Relaxed structures from a DFT study of gaseous Co(SiCl3)(CO)4; name: tetracarbonyl(trichlorosilyl)cobalt

They can include metastable forms and fragments. An ion may have rearranged or come apart. Learned potentials proposed many of the starting structures.

The neutral form of Co(SiCl3)(CO)4 (4 C, 3 Cl, 1 Co, 4 O and 1 Si atoms, singlet), relaxed in ωB97X-D3(BJ):
13
pbc="F F F"
Co -0.033 -0.112 -0.599
Cl 1.377 1.824 2.049
Si 0.086 0.299 1.597
Cl 0.729 -1.321 2.673
Cl -1.72 0.831 2.404
C 1.732 -0.442 -0.446
O 2.846 -0.655 -0.372
C -1.206 -1.389 -0.111
O -1.949 -2.201 0.177
C -0.127 -0.446 -2.382
O -0.185 -0.654 -3.496
C -0.596 1.596 -0.703
O -0.953 2.672 -0.79

The cation of Co(SiCl3)(CO)4 (4 C, 3 Cl, 1 Co, 4 O and 1 Si atoms, charge +1, doublet), relaxed in ωB97X-D3(BJ):
13
pbc="F F F"
Co 0.033 -0.289 -0.537
Cl 1.446 1.61 2.163
Si 0.153 0.118 1.738
Cl 0.795 -1.646 2.48
Cl -1.644 0.63 2.503
C 1.906 -0.034 -0.46
O 3.023 0.089 -0.473
C -1.59 -1.145 -0.076
O -2.552 -1.684 0.14
C -0.019 -0.768 -2.409
O -0.054 -1.031 -3.499
C -0.573 1.543 -0.745
O -0.924 2.608 -0.827

The anion of Co(SiCl3)(CO)4 (4 C, 3 Cl, 1 Co, 4 O and 1 Si atoms, charge -1, doublet), relaxed in ωB97X-D3(BJ):
13
pbc="F F F"
Co -0.031 0.027 -0.589
Cl 1.545 1.543 2.393
Si 0.043 0.278 1.633
Cl 0.345 -1.457 2.785
Cl -1.672 1.088 2.549
C 1.624 -0.621 -0.509
O 2.686 -1.044 -0.38
C -1.416 -1.064 -0.356
O -2.296 -1.771 -0.129
C -0.077 -0.396 -2.627
O 0.014 -1.345 -3.28
C -0.298 1.813 -0.737
O -0.466 2.949 -0.752
